Relaxed surfaces of PbVO4H (Pc)

Miller indices refer to the conventional cell with roughly a = 4.9 Å, b = 6.8 Å, c = 5.8 Å, beta = 95.4°. A slab's termination, or an adsorbate's site, needn't be the most stable one. Unless it was free, the lattice is the bulk crystal's, which may come from another functional.

A (021) slab (8 H, 32 O, 8 Pb and 8 V atoms), relaxed in r2SCAN+rVV10 with the first 23 atoms held:
56
Lattice="4.9513 0 0 -0.8684 13.3247 0 0 0 28.1477" pbc="T T F"
O 1.412 7.018 11.927
Pb -0.533 8.931 11.952
O 0.507 11.191 12.257
O 1.629 3.418 12.364
V 2.347 1.939 12.614
O 1.158 0.762 12.966
O 2.902 12.552 13.072
H 2.232 6.585 13.224
V 1.695 11.409 13.467
O 2.492 9.83 13.732
O 3.554 2.103 13.812
Pb 4.635 4.304 14.06
O 2.709 6.299 14.058
H 2.014 9.215 14.364
Pb 4.852 0.442 14.924
O 0.978 11.854 14.899
O 0.941 2.702 15.229
O 1.195 8.254 15.336
V 1.913 6.775 15.586
O 0.724 5.598 15.938
O 3.336 4.063 16.043
H 1.797 11.421 16.196
V 2.13 2.92 16.439
H 2.802 10.613 7.357
O 2.718 9.934 8.034
Pb -0.257 7.978 8.344
O 1.072 6.423 9.214
O 1.34 11.986 9.351
V 1.929 10.5 9.596
O 0.665 9.338 9.892
O 3.4 7.666 10.112
H 3.217 2.189 10.396
V 2.146 6.514 10.516
O 2.9 4.952 10.768
O 3.101 10.581 10.823
O 3.119 1.469 11.031
Pb -0.757 12.807 11.156
H 2.409 4.372 11.428
O 2.924 1.326 16.626
O 3.098 6.912 16.789
Pb 4.15 9.146 17.033
O 2.242 11.082 17.025
H 2.515 0.741 17.333
O 1.423 3.403 17.83
Pb 4.443 5.188 17.856
O 0.492 7.542 18.188
O 0.762 13.109 18.215
V 1.403 11.646 18.528
O 0.108 10.497 18.831
O 2.904 8.8 19.06
V 1.616 7.697 19.451
O 2.283 6.03 19.72
O 2.437 11.704 19.854
H 2.197 5.62 20.587
Pb 3.847 10.115 20.65
O 0.893 8.244 20.802

A (011) slab (6 H, 24 O, 6 Pb and 6 V atoms), relaxed in r2SCAN+rVV10 with the first 14 atoms held:
42
Lattice="4.9513 0 0 -0.4342 8.9939 0 0 0 27.3437" pbc="T T F"
Pb 0.118 0.141 11.718
H 2.666 2.57 11.683
O 0.941 7.236 12.293
O 3.143 2.024 12.375
O 2.926 5.465 13.235
V 2.13 7.042 13.506
O 3.336 8.252 13.511
H 2.449 4.676 13.629
O 1.158 0.741 13.919
V 2.347 1.969 13.975
O 1.629 3.447 14.228
O 1.412 6.989 15.005
O 3.554 1.727 15.16
Pb 4.418 8.786 15.661
Pb 0.155 5.54 7.611
O 1.726 3.959 7.683
H 3.201 8.514 7.733
O 3.114 7.597 8.033
O 3.257 1.773 8.609
V 2.64 3.393 8.991
H 2.858 1.098 9.217
O 3.99 4.479 9.201
O 1.131 6.233 9.531
V 2.367 7.419 9.681
O 1.781 8.905 10.084
O 1.804 3.354 10.417
O 3.577 7.004 10.78
Pb -0.054 5.149 11.439
Pb 4.623 3.765 16.209
H 2.311 6.094 16.23
O 0.933 1.826 16.632
O 2.732 5.499 16.89
O 2.351 8.939 17.513
V 2.09 1.542 17.872
O 3.371 2.725 17.913
H 2.011 8.169 18.075
O 0.572 4.348 18.357
V 1.892 5.497 18.509
O 1.289 6.989 18.752
O 1.363 1.561 19.326
O 2.908 5.048 19.763
Pb 4.336 3.258 19.906
